Relaxed structures from a DFT study of the Σ11 (332)[1-10] symmetric tilt grain boundary in rock-salt TiN

They can include metastable forms and reference structures, such as a clean host or a free molecule. Learned potentials proposed many of the starting structures, and made any amorphous part.

One form of the boundary (108 N and 108 Ti atoms), relaxed in r2SCAN:
216
Lattice="5.9852 0 0 2.9926 14.0366 0 0 0 25.2772" pbc="T T T"
Ti 5.233 10.934 0.038
Ti 8.236 10.936 0.043
N 3.744 6.457 0.425
N 6.73 6.456 0.423
Ti 3.741 13.472 0.483
Ti 6.734 13.484 0.495
Ti 2.237 2.01 0.861
Ti 5.242 2.011 0.851
N 2.23 9.001 0.88
N 5.252 9.004 0.878
Ti 3.737 4.546 1.349
Ti 6.738 4.561 1.344
N 3.74 11.592 1.404
N 6.734 11.595 1.4
N 2.245 0.077 1.834
N 5.236 0.076 1.834
Ti 2.242 7.078 1.792
Ti 5.242 7.077 1.789
Ti 3.742 9.637 2.139
N 0.747 2.627 2.215
N 3.741 2.641 2.209
Ti 6.732 9.703 2.267
N 2.244 5.207 2.717
N 5.237 5.205 2.716
Ti 5.272 12.191 2.837
Ti 8.188 12.191 2.848
N 3.742 7.693 3.099
N 6.733 7.686 3.094
Ti 0.747 0.669 3.197
Ti 3.739 0.744 3.168
Ti 2.24 3.329 3.583
Ti 5.241 3.328 3.58
N 2.299 10.281 3.571
N 5.183 10.281 3.571
Ti 3.739 5.738 4.156
Ti 6.735 5.747 4.162
N 3.74 12.839 4.223
N 6.733 12.915 4.15
Ti 2.231 8.406 4.329
Ti 5.252 8.408 4.331
N 2.239 1.386 4.404
N 5.24 1.387 4.404
Ti 3.742 10.801 4.812
N 3.741 3.918 4.872
N 6.733 3.921 4.885
N 2.248 6.42 5.633
N 5.234 6.422 5.633
N 6.734 8.921 5.639
N 3.742 8.969 5.624
Ti 5.243 13.553 5.643
Ti 8.222 13.553 5.646
Ti 0.747 2.089 5.661
Ti 3.74 2.085 5.66
Ti 6.733 10.694 6.503
N 2.248 1.294 6.905
N 5.232 1.293 6.905
Ti 2.265 8.278 6.889
Ti 5.218 8.272 6.89
Ti 3.742 5.703 7.012
Ti 6.731 5.674 7.015
N 6.732 12.74 7.047
N 3.739 12.797 7.107
N 2.184 10.152 7.723
N 5.297 10.151 7.724
Ti 2.247 3.099 7.934
Ti 5.234 3.097 7.934
Ti 3.739 0.532 8.118
Ti 0.747 0.605 8.138
N 3.74 7.512 8.12
N 6.735 7.521 8.118
Ti 5.191 12.071 8.427
Ti 8.269 12.067 8.437
N 2.246 5.023 8.485
N 5.236 5.025 8.481
Ti 3.74 9.564 8.995
N 3.739 2.445 9.133
N 0.749 2.455 9.138
Ti 6.733 9.498 9.134
Ti 2.247 6.865 9.406
Ti 5.234 6.865 9.403
N 5.236 13.945 9.476
N 8.229 13.948 9.477
Ti 3.744 4.419 9.93
Ti 6.73 4.406 9.93
N 3.741 11.433 9.881
N 6.733 11.429 9.884
Ti 5.234 1.839 10.447
N 2.258 8.849 10.37
N 5.223 8.846 10.368
Ti 2.246 1.839 10.455
N 3.736 6.314 10.816
N 6.737 6.315 10.815
Ti 3.739 13.292 10.823
Ti 6.733 13.285 10.841
N 2.244 3.754 11.315
N 5.236 3.752 11.318
Ti 5.24 10.792 11.27
Ti 8.228 10.793 11.274
Ti 3.742 8.245 11.688
Ti 6.733 8.228 11.726
N 0.749 1.18 11.775
N 3.739 1.181 11.779
Ti 2.244 5.651 12.19
Ti 5.238 5.664 12.155
N 5.235 12.694 12.183
N 8.231 12.693 12.18
N 3.74 10.125 12.618
N 6.734 10.126 12.616
Ti 0.742 3.1 12.682
Ti 3.745 3.102 12.677
Ti 2.244 0.553 13.134
Ti 5.237 0.565 13.122
N 2.248 7.581 13.061
N 5.233 7.579 13.064
N 3.726 5.033 13.517
N 6.748 5.035 13.518
Ti 3.736 12.025 13.489
Ti 6.741 12.027 13.5
N 2.244 2.442 14.038
N 5.238 2.445 14.042
Ti 2.24 9.475 13.982
Ti 5.241 9.49 13.988
Ti 3.736 6.96 14.427
Ti 6.736 6.958 14.43
N 3.742 13.961 14.473
N 6.733 13.959 14.472
Ti 5.236 4.399 14.778
N 5.236 11.396 14.848
Ti 2.246 4.334 14.905
N 8.231 11.41 14.854
N 3.741 8.832 15.355
N 6.733 8.83 15.356
Ti 0.789 1.845 15.486
Ti 3.705 1.846 15.476
N 5.235 6.344 15.738
N 2.245 6.35 15.732
Ti 5.239 13.292 15.807
Ti 8.231 13.367 15.836
N 3.795 3.756 16.21
N 6.679 3.756 16.21
Ti 3.737 10.708 16.219
Ti 6.738 10.708 16.221
N 2.245 1.122 16.789
Ti 2.242 8.289 16.801
Ti 5.239 8.298 16.795
N 5.238 1.198 16.862
Ti 3.726 5.628 16.97
Ti 6.747 5.631 16.967
N 3.737 12.65 17.042
N 6.738 12.651 17.043
Ti 5.236 3.235 17.45
N 2.245 10.116 17.523
N 5.237 10.119 17.511
Ti 0.756 0.484 18.284
Ti 3.735 0.483 18.281
N 2.244 5.116 18.278
N 5.236 5.068 18.263
N 3.744 7.615 18.271
N 6.73 7.616 18.272
Ti 8.23 11.947 18.299
Ti 5.238 11.951 18.299
Ti 2.245 3.342 19.142
Ti 3.76 5.764 19.529
Ti 6.713 5.758 19.527
N 3.746 12.743 19.544
N 6.73 12.743 19.544
N 5.239 1.239 19.745
N 2.246 1.296 19.686
Ti 5.235 8.334 19.651
Ti 2.247 8.362 19.653
N 3.68 3.885 20.362
N 6.794 3.885 20.361
Ti 3.744 10.939 20.572
Ti 6.731 10.937 20.573
N 2.243 6.516 20.757
N 5.238 6.524 20.759
Ti 8.231 13.432 20.776
Ti 5.239 13.504 20.756
Ti 0.709 1.969 21.076
Ti 3.787 1.965 21.066
N 3.742 9.012 21.12
N 6.732 9.014 21.124
Ti 5.238 4.472 21.634
Ti 2.245 4.538 21.772
N 5.239 11.592 21.772
N 8.229 11.581 21.776
Ti 3.744 7.172 22.042
Ti 6.73 7.172 22.045
N 0.749 0.089 22.116
N 3.741 0.092 22.115
N 2.245 2.608 22.523
N 5.237 2.604 22.519
Ti 2.248 9.63 22.569
Ti 5.234 9.617 22.569
N 3.755 5.191 23.006
N 6.719 5.188 23.009
Ti 3.744 12.197 23.086
Ti 6.732 12.197 23.094
Ti 5.238 0.745 23.462
Ti 2.244 0.751 23.479
N 2.241 7.722 23.454
N 5.241 7.722 23.455
Ti 0.75 3.243 23.913
Ti 3.737 3.245 23.908
N 3.741 10.284 23.956
N 6.734 10.282 23.954
Ti 5.236 5.791 24.327
Ti 2.245 5.809 24.365
N 5.238 12.856 24.418
N 8.229 12.857 24.414
N 0.746 1.344 24.818
N 3.743 1.342 24.822
Ti 3.74 8.372 24.794
Ti 6.734 8.385 24.829
N 2.244 3.91 25.255
N 5.238 3.911 25.257

One form of the boundary (54 N and 54 Ti atoms), relaxed in r2SCAN:
108
Lattice="2.9926 0 0 0 14.0366 0 0 0 25.1559" pbc="T T T"
Ti 2.244 10.981 0.066
N 0.748 6.513 0.446
Ti 0.748 13.53 0.467
Ti 2.244 2.057 0.837
N 2.244 9.068 0.919
Ti 0.748 4.598 1.356
N 0.748 11.646 1.41
N 2.244 0.124 1.806
Ti 2.244 7.142 1.808
N 0.748 2.678 2.203
Ti 0.748 9.737 2.247
N 2.244 5.253 2.717
Ti 2.244 12.227 2.805
Ti 0.748 0.763 3.142
N 0.748 7.746 3.119
Ti 2.244 3.37 3.577
N 2.244 10.385 3.692
Ti 0.748 5.782 4.16
N 0.748 12.903 4.154
Ti 2.244 8.468 4.341
N 2.244 1.417 4.369
N 0.748 3.952 4.884
Ti 0.748 11.012 5.217
Ti 0.748 2.089 5.629
N 2.244 6.457 5.603
N 0.748 9.01 5.633
Ti 2.244 13.523 5.593
N 2.244 1.261 6.86
Ti 2.244 8.323 6.888
N 0.748 12.659 6.927
Ti 0.748 5.685 6.977
N 2.244 10.078 7.769
Ti 2.244 3.065 7.891
Ti 0.748 0.529 8.067
N 0.748 7.499 8.083
Ti 2.244 11.935 8.291
N 2.244 4.994 8.434
Ti 0.748 9.481 9.041
N 0.748 2.399 9.079
Ti 2.244 6.836 9.369
N 2.244 13.882 9.389
N 0.748 11.383 9.799
Ti 0.748 4.37 9.878
Ti 2.244 1.794 10.389
N 2.244 8.786 10.352
Ti 0.748 13.233 10.738
N 0.748 6.259 10.782
Ti 2.244 10.738 11.203
N 2.244 3.703 11.267
N 0.748 1.131 11.704
Ti 0.748 8.175 11.68
Ti 2.244 5.597 12.138
N 2.244 12.643 12.098
Ti 0.748 3.056 12.644
N 0.748 10.075 12.562
Ti 2.244 0.506 13.045
N 2.244 7.524 13.024
Ti 0.748 11.98 13.415
N 0.748 4.969 13.497
Ti 2.244 9.439 13.934
N 2.244 2.391 13.988
Ti 0.748 6.895 14.386
N 0.748 13.913 14.384
Ti 2.244 4.3 14.825
N 2.244 11.359 14.781
N 0.748 8.783 15.295
Ti 0.748 1.81 15.383
N 2.244 6.291 15.697
Ti 2.244 13.273 15.72
Ti 0.748 10.667 16.155
N 0.748 3.652 16.27
N 2.244 1.133 16.732
Ti 2.244 8.255 16.738
Ti 0.748 5.568 16.918
N 0.748 12.619 16.947
N 2.244 10.084 17.462
Ti 2.244 3.024 17.795
Ti 0.748 0.514 18.171
N 2.244 5.026 18.21
N 0.748 7.58 18.181
Ti 2.244 11.948 18.207
N 0.748 12.776 19.438
N 2.244 1.378 19.505
Ti 0.748 5.714 19.466
Ti 2.244 8.351 19.555
N 0.748 3.958 20.347
Ti 0.748 10.971 20.469
Ti 2.244 13.508 20.645
N 2.244 6.537 20.661
Ti 0.748 2.102 20.869
N 0.748 9.043 21.012
Ti 2.244 4.556 21.619
N 2.244 11.637 21.657
Ti 0.748 7.201 21.947
N 0.748 0.154 21.966
N 2.244 2.654 22.377
Ti 2.244 9.667 22.456
N 0.748 5.251 22.929
Ti 0.748 12.242 22.967
Ti 2.244 0.804 23.316
N 2.244 7.778 23.36
Ti 0.748 3.299 23.781
N 0.748 10.333 23.845
Ti 2.244 5.862 24.258
N 2.244 12.905 24.282
N 0.748 1.393 24.676
Ti 0.748 8.44 24.716
N 2.244 3.961 25.14

One form of the boundary (56 N and 56 Ti atoms), relaxed in r2SCAN:
112
Lattice="2.9926 0 0 0 14.0366 0 0 0 26.1598" pbc="T T T"
N 0 5.059 0.338
Ti 0 12.067 0.333
Ti 1.496 0.539 0.783
N 1.496 7.612 0.82
Ti 0 3.12 1.197
N 0 10.149 1.28
Ti 1.496 5.699 1.698
N 1.496 12.715 1.733
N 0 1.201 2.131
Ti 0 8.158 2.229
N 1.496 3.737 2.505
Ti 1.496 10.839 2.611
N 0 6.306 3.141
Ti 0 13.372 3.128
Ti 1.496 1.838 3.499
N 1.496 8.804 3.517
Ti 0 4.381 3.705
N 0 11.484 4.001
N 1.496 0.018 4.529
Ti 1.496 6.97 4.612
N 0 2.566 4.723
Ti 0 9.522 4.756
Ti 1.496 12.073 5.31
Ti 0 0.747 5.984
Ti 1.496 3.34 5.975
N 0 7.659 5.965
N 1.496 10.197 6.008
N 1.496 5.181 6.743
N 0 2.635 7.226
Ti 0 9.773 7.343
N 1.496 0.081 7.406
Ti 1.496 7.002 7.449
Ti 0 4.585 8.042
N 0 11.51 8.152
Ti 1.496 1.991 8.461
N 1.496 8.967 8.52
Ti 0 13.374 8.683
N 0 6.475 8.902
N 1.496 3.889 9.411
Ti 1.496 10.932 9.462
N 0 1.322 9.783
Ti 0 8.354 9.822
N 1.496 12.863 10.202
Ti 1.496 5.798 10.269
Ti 0 3.265 10.773
N 0 10.255 10.764
Ti 1.496 0.69 11.137
N 1.496 7.7 11.194
N 0 5.173 11.642
Ti 0 12.197 11.583
N 1.496 2.598 12.084
Ti 1.496 9.622 12.075
N 0 0.062 12.5
Ti 0 7.058 12.555
N 1.496 11.575 12.943
Ti 1.496 4.512 12.993
Ti 0 1.969 13.413
N 0 8.977 13.418
N 1.496 6.425 13.9
Ti 1.496 13.498 13.863
Ti 0 10.917 14.277
N 0 3.888 14.36
N 1.496 1.321 14.813
Ti 1.496 8.338 14.778
N 0 12.835 15.211
Ti 0 5.879 15.309
N 1.496 10.299 15.585
Ti 1.496 3.197 15.691
Ti 0 0.664 16.208
N 0 7.731 16.221
N 1.496 5.233 16.597
Ti 1.496 12.199 16.579
Ti 0 9.656 16.785
N 0 2.553 17.08
N 1.496 14.018 17.609
Ti 1.496 7.066 17.692
Ti 0 4.515 17.836
N 0 11.47 17.803
Ti 1.496 1.964 18.39
N 0 6.377 19.045
N 1.496 3.84 19.088
Ti 1.496 10.696 19.055
Ti 0 13.29 19.064
N 1.496 8.856 19.823
N 0 11.401 20.306
Ti 0 4.263 20.422
Ti 1.496 7.034 20.529
N 1.496 13.956 20.486
Ti 0 9.451 21.121
N 0 2.526 21.232
Ti 1.496 12.046 21.541
N 1.496 5.069 21.6
Ti 0 0.662 21.762
N 0 7.562 21.982
Ti 1.496 3.105 22.542
N 1.496 10.148 22.491
Ti 0 5.683 22.902
N 0 12.714 22.863
N 1.496 1.174 23.282
Ti 1.496 8.238 23.349
N 0 3.782 23.844
Ti 0 10.771 23.852
Ti 1.496 13.347 24.217
N 1.496 6.336 24.274
Ti 0 1.84 24.663
N 0 8.863 24.722
Ti 1.496 4.414 25.155
N 1.496 11.439 25.164
Ti 0 6.979 25.635
N 0 13.974 25.58
N 1.496 2.462 26.023
Ti 1.496 9.525 26.072

One form of the boundary (54 N and 54 Ti atoms), relaxed in r2SCAN:
108
Lattice="2.9926 0 0 0 14.0366 0 0 0 25.2615" pbc="T T T"
Ti 2.244 11.133 0.009
N 0.748 6.664 0.356
Ti 0.748 13.689 0.465
Ti 2.244 2.198 0.827
N 2.244 9.222 0.853
Ti 0.748 4.738 1.264
N 0.748 11.785 1.385
Ti 2.244 7.285 1.702
N 2.244 0.279 1.805
N 0.748 2.842 2.21
Ti 0.748 9.875 2.222
N 2.244 5.388 2.623
Ti 2.244 12.387 2.785
N 0.748 7.917 3.014
Ti 0.748 0.917 3.139
Ti 2.244 3.527 3.586
N 2.244 10.513 3.649
Ti 0.748 6.058 3.99
N 0.748 13.033 4.131
Ti 2.244 8.552 4.309
N 2.244 1.582 4.377
N 0.748 4.173 4.94
Ti 0.748 11.051 5.106
N 2.244 6.67 5.301
N 0.748 9.093 5.618
Ti 2.244 13.536 5.58
Ti 0.748 2.166 5.706
Ti 2.244 4.883 6.189
N 2.244 1.143 6.869
Ti 2.244 8.224 6.88
N 0.748 12.558 6.89
N 2.244 9.944 7.816
Ti 2.244 2.862 7.996
Ti 0.748 0.348 8.064
N 0.748 7.458 8.07
Ti 2.244 11.822 8.297
N 2.244 4.783 8.468
N 0.748 2.216 9.148
Ti 0.748 9.378 9.056
Ti 2.244 6.657 9.266
N 2.244 13.729 9.403
N 0.748 11.258 9.82
Ti 0.748 4.21 9.935
N 2.244 8.645 10.341
Ti 2.244 1.613 10.443
N 0.748 6.113 10.734
Ti 0.748 13.079 10.76
Ti 2.244 10.596 11.237
N 2.244 3.537 11.291
Ti 0.748 8 11.642
N 0.748 0.962 11.756
Ti 2.244 5.443 12.094
N 2.244 12.493 12.136
Ti 0.748 2.904 12.64
N 0.748 9.93 12.561
N 2.244 7.373 12.987
Ti 2.244 0.348 13.096
N 0.748 4.815 13.484
Ti 0.748 11.838 13.458
Ti 2.244 9.299 13.895
N 2.244 2.251 14.015
Ti 0.748 6.751 14.333
N 0.748 13.758 14.436
N 2.244 11.195 14.841
Ti 2.244 4.161 14.853
N 0.748 8.649 15.254
Ti 0.748 1.649 15.416
N 2.244 6.119 15.644
Ti 2.244 13.119 15.77
Ti 0.748 10.51 16.217
N 0.748 3.524 16.28
Ti 2.244 7.978 16.621
N 2.244 1.004 16.761
Ti 0.748 5.485 16.94
N 0.748 12.454 17.007
N 2.244 9.864 17.571
Ti 2.244 2.985 17.737
N 0.748 7.367 17.932
Ti 0.748 0.501 18.21
N 2.244 4.944 18.249
Ti 2.244 11.87 18.337
Ti 0.748 9.154 18.82
N 2.244 1.478 19.521
Ti 0.748 5.813 19.511
N 0.748 12.893 19.5
N 0.748 4.092 20.446
Ti 0.748 11.175 20.627
N 2.244 6.579 20.701
Ti 2.244 13.688 20.695
Ti 0.748 2.215 20.928
N 0.748 9.253 21.099
Ti 2.244 4.658 21.687
N 2.244 11.821 21.779
Ti 0.748 7.38 21.897
N 0.748 0.307 22.033
N 2.244 2.779 22.45
Ti 2.244 9.827 22.565
N 0.748 5.392 22.972
Ti 0.748 12.424 23.074
Ti 2.244 0.957 23.391
N 2.244 7.923 23.365
Ti 0.748 3.44 23.868
N 0.748 10.5 23.922
Ti 2.244 6.036 24.272
N 2.244 13.075 24.387
Ti 0.748 8.593 24.725
N 0.748 1.544 24.766
N 2.244 4.106 25.191

The cleaved cell (108 N and 108 Ti atoms, net moment 4.3 μB), relaxed in r2SCAN:
216
Lattice="5.9852 0 0 2.9926 14.0366 0 0 0 38.2772" pbc="T T F"
N 6.774 8.974 6.51
Ti 0.692 1.872 6.602
N 5.213 6.301 6.921
Ti 5.145 13.324 7.023
N 6.749 3.657 7.246
Ti 6.654 10.674 7.39
N 2.206 1.192 7.623
Ti 5.382 8.096 7.554
N 5.28 1.293 7.695
Ti 2.135 8.337 7.728
Ti 6.644 5.491 7.971
Ti 3.814 5.759 8.105
N 6.668 12.675 8.057
N 3.793 12.729 8.161
Ti 2.224 3.068 8.596
Ti 5.262 3.096 8.648
N 2.195 10.133 8.559
N 5.266 10.108 8.556
Ti 3.78 0.602 8.889
N 3.738 7.592 8.926
N 6.747 7.58 8.952
Ti 0.721 0.547 9.082
Ti 8.251 12.088 9.326
N 2.243 5.033 9.401
N 5.236 5.051 9.415
Ti 5.203 12.012 9.51
Ti 3.748 9.504 9.826
N 0.769 2.495 9.931
N 3.745 2.468 9.919
Ti 6.72 9.497 9.991
Ti 2.248 6.927 10.315
Ti 5.244 6.961 10.299
N 8.21 13.951 10.345
N 5.25 13.966 10.362
Ti 3.741 4.389 10.771
Ti 6.753 4.421 10.787
N 3.719 11.406 10.786
N 6.742 11.421 10.796
N 2.257 8.853 11.235
N 5.216 8.858 11.247
Ti 2.27 1.844 11.274
Ti 5.236 1.83 11.253
N 3.737 6.311 11.672
N 6.74 6.314 11.686
Ti 3.744 13.316 11.717
Ti 6.743 13.322 11.69
Ti 5.234 10.775 12.15
Ti 8.237 10.788 12.117
N 2.251 3.753 12.151
N 5.238 3.754 12.155
N 0.751 1.202 12.616
N 3.745 1.196 12.616
Ti 3.744 8.241 12.574
Ti 6.731 8.221 12.59
Ti 5.237 5.679 13.027
Ti 2.247 5.648 13.062
N 5.243 12.694 13.051
N 8.226 12.694 13.051
Ti 0.746 3.105 13.52
Ti 3.746 3.108 13.52
N 3.734 10.129 13.501
N 6.738 10.128 13.496
N 2.249 7.591 13.928
N 5.232 7.587 13.935
Ti 2.236 0.567 13.988
Ti 5.235 0.58 13.971
N 3.728 5.038 14.374
N 6.749 5.035 14.376
Ti 3.736 12.034 14.365
Ti 6.735 12.046 14.381
N 2.247 2.452 14.891
N 5.239 2.453 14.892
Ti 2.239 9.486 14.871
Ti 5.238 9.495 14.862
Ti 3.737 6.964 15.293
Ti 6.737 6.961 15.286
N 3.742 13.973 15.33
N 6.734 13.975 15.33
Ti 5.238 4.401 15.632
N 5.237 11.401 15.717
N 8.228 11.417 15.723
Ti 2.244 4.339 15.765
N 3.739 8.832 16.227
N 6.734 8.832 16.227
Ti 3.705 1.848 16.339
Ti 0.793 1.854 16.349
N 5.236 6.344 16.602
N 2.246 6.355 16.597
Ti 5.241 13.3 16.662
Ti 8.233 13.376 16.693
N 3.796 3.761 17.066
N 6.682 3.763 17.067
Ti 3.736 10.719 17.082
Ti 6.737 10.716 17.091
N 2.247 1.129 17.645
N 5.239 1.205 17.719
Ti 2.243 8.295 17.672
Ti 5.238 8.311 17.657
Ti 3.725 5.631 17.837
Ti 6.748 5.636 17.834
N 3.739 12.665 17.905
N 6.738 12.663 17.902
Ti 5.238 3.244 18.308
N 2.245 10.123 18.397
N 5.236 10.125 18.389
Ti 0.753 0.497 19.137
Ti 3.738 0.498 19.14
N 2.244 5.124 19.142
N 5.236 5.076 19.129
N 3.744 7.621 19.136
N 6.73 7.622 19.136
Ti 5.238 11.962 19.155
Ti 8.23 11.961 19.161
Ti 2.247 3.357 20.012
Ti 3.762 5.784 20.392
Ti 6.71 5.776 20.388
N 3.746 12.757 20.402
N 6.732 12.757 20.4
N 2.247 1.314 20.548
Ti 2.246 8.394 20.514
Ti 5.235 8.353 20.507
N 5.241 1.255 20.604
N 3.681 3.905 21.228
N 6.798 3.904 21.228
Ti 3.741 10.949 21.426
Ti 6.732 10.952 21.433
N 2.244 6.532 21.619
N 5.238 6.537 21.624
Ti 5.24 13.519 21.612
Ti 8.233 13.452 21.634
Ti 0.711 1.984 21.944
Ti 3.791 1.986 21.933
N 3.742 9.023 21.98
N 6.731 9.024 21.983
Ti 5.237 4.491 22.503
Ti 2.247 4.548 22.648
N 5.236 11.605 22.627
N 8.23 11.591 22.632
Ti 3.745 7.187 22.915
Ti 6.73 7.19 22.905
N 0.75 0.101 22.974
N 3.742 0.101 22.972
N 2.247 2.621 23.384
N 5.24 2.62 23.381
Ti 2.247 9.637 23.423
Ti 5.231 9.629 23.413
N 3.756 5.213 23.878
N 6.723 5.213 23.881
Ti 3.744 12.207 23.937
Ti 6.728 12.198 23.952
Ti 2.245 0.771 24.321
Ti 5.23 0.759 24.294
N 2.24 7.736 24.323
N 5.242 7.739 24.329
Ti 0.753 3.263 24.761
Ti 3.74 3.263 24.76
N 3.745 10.287 24.809
N 6.728 10.286 24.805
Ti 2.244 5.836 25.229
Ti 5.24 5.802 25.191
N 5.234 12.868 25.264
N 8.234 12.87 25.263
N 0.752 1.359 25.675
N 3.746 1.363 25.675
Ti 3.741 8.385 25.677
Ti 6.735 8.402 25.693
N 2.246 3.926 26.118
N 5.244 3.927 26.121
Ti 5.244 10.945 26.194
Ti 8.229 10.93 26.165
N 3.748 6.48 26.574
N 6.731 6.477 26.588
Ti 3.751 13.496 26.627
Ti 6.738 13.488 26.608
Ti 2.243 2.011 27.025
Ti 5.262 2.025 26.998
N 2.224 9.014 27.029
N 5.251 9.01 27.042
Ti 3.762 4.595 27.486
Ti 6.733 4.563 27.503
N 3.751 11.59 27.5
N 6.711 11.575 27.507
N 2.227 0.089 27.949
N 5.251 0.106 27.935
Ti 2.254 7.127 27.97
Ti 5.242 7.093 27.956
Ti 3.727 9.659 28.289
N 0.753 2.639 28.364
N 3.762 2.666 28.352
Ti 6.747 9.67 28.446
Ti 8.197 12.17 28.785
N 2.244 5.218 28.856
N 5.236 5.202 28.874
Ti 5.258 12.255 28.962
Ti 3.714 0.714 29.212
N 3.756 7.743 29.322
N 6.731 7.755 29.345
Ti 0.788 0.768 29.402
Ti 2.273 3.267 29.634
Ti 5.218 3.238 29.685
N 2.274 10.267 29.733
N 5.188 10.293 29.725
N 6.786 12.899 30.133
Ti 6.81 5.921 30.167
N 3.675 12.84 30.237
Ti 3.656 5.655 30.299
Ti 5.129 8.499 30.547
N 2.286 1.47 30.593
N 5.202 1.365 30.665
Ti 2.392 8.258 30.719
Ti 3.663 10.835 30.896
N 3.76 3.831 31.033
Ti 8.139 13.496 31.27
N 2.219 6.468 31.352
Ti 3.688 2.046 31.683
N 3.788 9.132 31.767
